Computed properties of Rb4Li4TeSe3 (I4mm)

This crystal was derived from RbLiTe (P4/nmm; itself a constructed crystal) by replacing 75% of the Te by Se in an ordered pattern.

How was it computed?
Structure relaxed by HSE06 in our DFT code. Relaxed separately: r2SCAN (our DFT code) and the machine-learned potential PET-OMat-S.

Computing times, on virtual CPUs of a shared Intel Xeon server
Method | k-points | One run
HSE06 (our DFT code) | 4×4×4 | 2.2 min on 4 CPUs
r2SCAN (our DFT code) | 4×4×4 | 95 s on 1 CPU
SCAN (VASP) | 4×4×4 | not given
mBEEF (VASP) | 4×4×4 | not given
M08-HX (VASP) | 2×2×2 | not given
PET-OMat-S | n/a | under 1 s on 1 CPU
One run is the wall time to compute the 12-atom cell from scratch, at fixed geometry with those k-points, plus any analysis of its bands, orbitals and charges, which differs between methods.

Spin-orbit coupling is left out of the properties listed below, though the crystal holds Te.

Where are the atoms?
data_Rb4Li4TeSe3
_symmetry_space_group_name_H-M 'I4mm'
_symmetry_Int_Tables_number 107
_cell_length_a 6.646
_cell_length_b 6.646
_cell_length_c 15.296
_cell_angle_alpha 90
_cell_angle_beta 90
_cell_angle_gamma 90
loop_
_atom_site_label
_atom_site_fract_x
_atom_site_fract_y
_atom_site_fract_z
Li1 0.2405 0.2405 0.2473
Rb1 0 0.5 0.4209
Rb2 0 0 0.5844
Rb3 0 0 0.0848
Se1 0 0.5 0.1598
Se2 0 0 0.3367
Te1 0 0 0.8433

What is known of its stability?
At 0 K, HSE06 finds no imaginary vibration at the zone centre. Its HSE06 energy of mixing from RbLiTe and RbLiSe in the P4/nmm structure is +10 meV/atom.

What does the calculation predict?
Property | HSE06 | r2SCAN | PET-OMat-S
Band gap (eV) | 3.16 | 2.87 | n/a
Formation energy (eV/atom) | −1.265 | −1.345 | −1.154
Volume per atom (Å³) | 28.15 | 28.14 | 28.76
Bulk modulus (GPa) | n/a | n/a | 19
Harmonic-mean electron mass (m_e) | n/a | 0.281 | n/a
Shear modulus (GPa) | n/a | n/a | 12

In HSE06 the gap is nearly direct in this ordered cell. M08-HX typically makes a semiconductor's gap 2.1 eV too wide. The hybrid M08-HX in the program VASP disagrees on the band gap, giving 4.75 eV.